Relaxed point defects in CsLaZnTe3 (Cmcm)

Each is one defect in a periodic cell, named by the atoms that it adds and removes. Nearby atoms may have rearranged, and its site needn't be the most stable one. Unless it was free, the lattice is the bulk crystal's, which may come from another functional.

One interstitial H atom (Cs8HLa8Te24Zn8, charge +1), loosely relaxed in r2SCAN+rVV10:
49
Lattice="-6.8217 8.3034 0 -11.3695 -8.3034 0 2.2739 8.3034 12.1385" pbc="T T T"
La -13.626 -0.035 0.007
La -9.096 -0.01 -0.001
La -4.557 -0.031 0.004
Te -15.9 2.085 0.782
Te -11.37 2.116 0.813
Te -6.82 2.104 0.805
Te -2.274 2.077 0.76
Cs -11.383 -4.056 2.886
Te -4.534 -0.978 3.027
Zn -15.941 0.675 3.014
Zn -11.364 0.699 3.037
Zn -6.804 0.663 3.02
Zn -2.271 0.681 3.009
Cs -13.639 4.27 3.022
Cs -9.092 4.263 3.042
Cs -4.529 4.274 2.988
Te -6.829 7.326 3.023
Te -13.631 -0.952 3.069
Te -9.106 -0.967 3.055
Te -6.777 2.116 5.24
Te -2.27 2.115 5.233
Te -15.979 2.155 5.224
Te -11.367 2.081 5.299
H -11.571 -1.545 5.472
La -8.998 0.063 6.049
La -11.343 8.271 6.064
La -6.849 8.282 6.057
La -2.395 8.416 6.054
Te -13.666 6.166 6.866
Te -9.089 6.153 6.873
Te -4.522 6.193 6.863
Te 0.001 6.081 7.025
Te -9.058 0.988 9.087
Cs -11.359 4.026 9.108
Cs -6.786 4.024 9.1
Zn -13.634 7.565 9.108
Zn -9.097 7.591 9.101
Zn -4.566 7.589 9.105
Te -11.388 9.205 9.104
Te -6.823 9.243 9.093
Te -2.285 9.286 9.097
Cs -2.372 3.936 9.155
Zn 0.011 7.88 9.159
Cs -4.494 12.288 9.164
Te -0.002 6.19 11.165
Te -13.637 6.154 11.338
Te -9.077 6.159 11.328
Te -4.548 6.168 11.329
La -4.532 16.574 12.133

One interstitial H atom (Cs8HLa8Te24Zn8, charge -1), loosely relaxed in r2SCAN+rVV10:
49
Lattice="-6.8217 8.3034 0 -11.3695 -8.3034 0 2.2739 8.3034 12.1385" pbc="T T T"
La -9.166 0.008 0.015
La -4.473 0.009 0.021
La -17.924 -0.09 0.112
La -13.918 -0.088 0.109
Te -9.094 -5.912 0.711
Te -11.471 2.079 0.802
Te -6.818 2.107 0.784
Te -2.186 2.081 0.811
H -15.922 -0.446 1.254
Zn -15.937 0.601 2.77
Cs -9.144 4.252 2.945
Cs -4.53 4.333 2.943
Cs -11.353 -4.02 3.024
Zn -11.344 0.704 3.048
Zn -6.818 0.709 3.029
Cs -13.631 4.305 3.029
Te -13.509 -0.98 3.11
Te -9.08 -0.926 3.052
Te -4.561 -0.931 3.064
Zn -2.307 0.711 3.062
Te -6.98 7.311 3.109
Te -15.91 2.053 5.103
Te -6.817 2.17 5.24
Te -11.362 2.152 5.278
Te -2.284 2.176 5.282
La -9.085 0.042 6.088
La -4.545 0.059 6.098
La -6.817 8.342 6.076
La -2.283 8.331 6.087
Te -13.631 6.185 6.738
Te -9.091 6.225 6.876
Te -4.555 6.209 6.923
Te -0.001 6.212 6.873
Cs -4.571 12.296 8.95
Cs -11.302 3.983 8.985
Zn -13.617 7.566 8.996
Te -9.042 0.909 9.138
Zn -9.153 7.629 9.124
Zn -4.54 7.636 9.147
Zn 0.051 7.608 9.127
Te -11.406 9.252 9.142
Te -6.839 9.266 9.12
Te -2.25 9.27 9.124
Cs -2.282 4.041 9.178
Cs -6.841 4.056 9.18
Te -13.639 5.965 11.064
Te -9.172 6.214 11.342
Te -6.744 14.492 11.344
Te -4.545 6.225 11.375

One interstitial H atom (Cs8HLa8Te24Zn8, charge -3), loosely relaxed in r2SCAN+rVV10:
49
Lattice="-6.8217 8.3034 0 -11.3695 -8.3034 0 2.2739 8.3034 12.1385" pbc="T T T"
La -4.452 -0.056 0.025
La -13.998 -0.005 0.243
La -6.546 8.324 0.442
Te -8.986 -5.741 0.45
Te -6.796 2.076 0.748
Te -11.472 2.005 0.768
Te -2.257 2.081 0.854
H -15.948 -0.221 1.522
Zn -16.579 1.115 2.859
Cs -9.309 3.901 2.912
Cs -4.555 4.403 2.921
Cs -11.231 -4.039 2.966
Te -9.02 -0.902 3.03
Zn -11.322 0.611 3.05
Zn -2.333 0.577 3.033
Zn -6.793 0.695 3.018
Cs -13.627 4.251 2.977
Te -13.37 -1.084 3.148
Te -4.637 -0.979 3.08
Te -7.45 6.788 3.095
Te -6.794 2.157 5.243
Te -2.27 2.182 5.17
Te -11.32 2.098 5.301
Te -15.668 2.294 5.41
La -6.659 8.445 5.617
La -13.619 0.018 6.066
La -11.297 8.371 6.124
La -9.047 0.018 6.15
Te -13.582 6.204 6.814
Te -4.536 6.217 6.829
Te -9.007 6.304 6.824
Te 0.051 6.182 6.904
Cs -11.284 4.029 9.014
Cs -6.858 4.08 9.041
Te -6.82 9.225 8.965
Cs -4.519 12.271 9.039
Cs -2.25 4.029 9.137
Zn -13.625 7.597 9.086
Zn -9.129 7.626 9.089
Zn -4.541 7.655 9.053
Te -2.198 9.227 9.141
Te -9.053 0.886 9.224
Zn 0.092 7.565 9.165
Te -11.384 9.247 9.173
Te -13.667 6.037 11.194
Te -4.536 6.209 11.282
Te -9.205 6.251 11.335
Te -6.71 14.474 11.383
La -6.874 8.293 12.031

One interstitial H atom (Cs8HLa8Te24Zn8, charge -2, atomic moments summing to 0.5 μB), loosely relaxed in r2SCAN+rVV10:
49
Lattice="-6.8217 8.3034 0 -11.3695 -8.3034 0 2.2739 8.3034 12.1385" pbc="T T T"
La -9.141 -0.015 0.004
La -4.467 0.007 0.008
La -17.905 0.008 0.222
La -13.911 -0.013 0.171
Te -8.945 -5.758 0.422
Te -11.41 2.065 0.818
Te -6.817 2.112 0.787
Te -2.237 2.099 0.834
H -15.904 -0.264 1.408
Zn -16.326 0.914 2.635
Cs -11.261 -4.077 2.898
Zn -6.814 0.707 3.033
Cs -9.201 4.193 2.962
Cs -13.633 4.259 2.988
Cs -4.534 4.383 2.957
Te -13.354 -1.084 3.096
Te -9.024 -0.94 3.066
Te -4.597 -0.931 3.065
Zn -11.303 0.643 3.059
Zn -2.32 0.658 3.055
Te -7.138 7.143 3.152
Te -15.904 2.002 5.04
Te -11.361 2.118 5.29
Te -6.827 2.173 5.251
Te -2.279 2.167 5.257
La -13.64 -0.045 6.014
La -6.84 8.283 6.029
La -9.082 0.026 6.12
La -4.545 0.073 6.11
Te -13.618 6.19 6.797
Te -9.14 6.207 6.878
Te -4.549 6.171 6.916
Te 0.024 6.176 6.895
Cs -11.311 3.982 9.065
Cs -6.863 4.079 9.074
Zn -13.618 7.585 9.059
Zn -9.164 7.622 9.116
Zn -4.534 7.636 9.122
Zn 0.064 7.584 9.14
Te -6.83 9.249 9.1
Te -2.239 9.237 9.085
Cs -4.549 12.289 9.057
Te -9.056 0.899 9.161
Cs -2.267 4.031 9.201
Te -11.39 9.254 9.151
Te -13.621 6.019 11.162
Te -9.172 6.234 11.341
Te -4.524 6.219 11.347
Te -6.732 14.509 11.382

One interstitial H atom (Cs8HLa8Te24Zn8, atomic moments summing to 0.5 μB), relaxed in r2SCAN+rVV10:
49
Lattice="-6.8217 8.3034 0 -11.3695 -8.3034 0 2.2739 8.3034 12.1385" pbc="T T T"
Te -9.088 -6.189 0.793
Te -11.375 2.112 0.819
Te -6.831 2.117 0.798
Te -2.284 2.117 0.799
Cs -11.359 -4.066 3.031
Te -13.643 -0.99 2.999
Te -9.105 -0.982 2.997
Te -4.555 -0.968 3.008
Zn -15.907 0.67 3.016
Zn -6.837 0.665 3.016
Zn -2.277 0.678 3.024
Cs -13.651 4.277 3.02
Cs -9.086 4.275 3.029
Te -6.818 7.339 3.014
Zn -11.372 0.665 3.066
Cs -4.565 4.246 3.067
Te -15.873 2.066 5.258
Te -6.863 2.067 5.253
Te -2.274 2.078 5.267
Te -11.37 2.186 5.252
H -11.377 -0.816 5.443
La -9.188 -0.052 6.028
La -13.55 -0.05 6.021
La -11.403 8.261 6.047
La -6.798 8.273 6.048
Te -9.097 6.165 6.848
Te -13.692 6.148 6.862
Te -4.514 6.163 6.867
Te -0.004 6.006 7.046
Te -9.109 0.939 9.077
Cs -11.373 4.019 9.073
Cs -6.824 4.007 9.066
Zn -13.669 7.573 9.083
Zn -9.099 7.591 9.072
Zn -4.542 7.59 9.087
Te -11.396 9.22 9.074
Te -6.819 9.242 9.074
Te -2.251 9.226 9.072
Cs -2.336 3.946 9.213
Zn 0.009 7.65 9.157
Cs -4.491 12.26 9.213
Te -13.637 6.174 11.332
Te -9.093 6.164 11.299
Te -4.56 6.179 11.328
Te -6.815 14.472 11.342
La -9.086 0.003 12.126
La -11.364 8.295 12.114
La -6.835 8.301 12.114
La -2.284 8.3 12.122
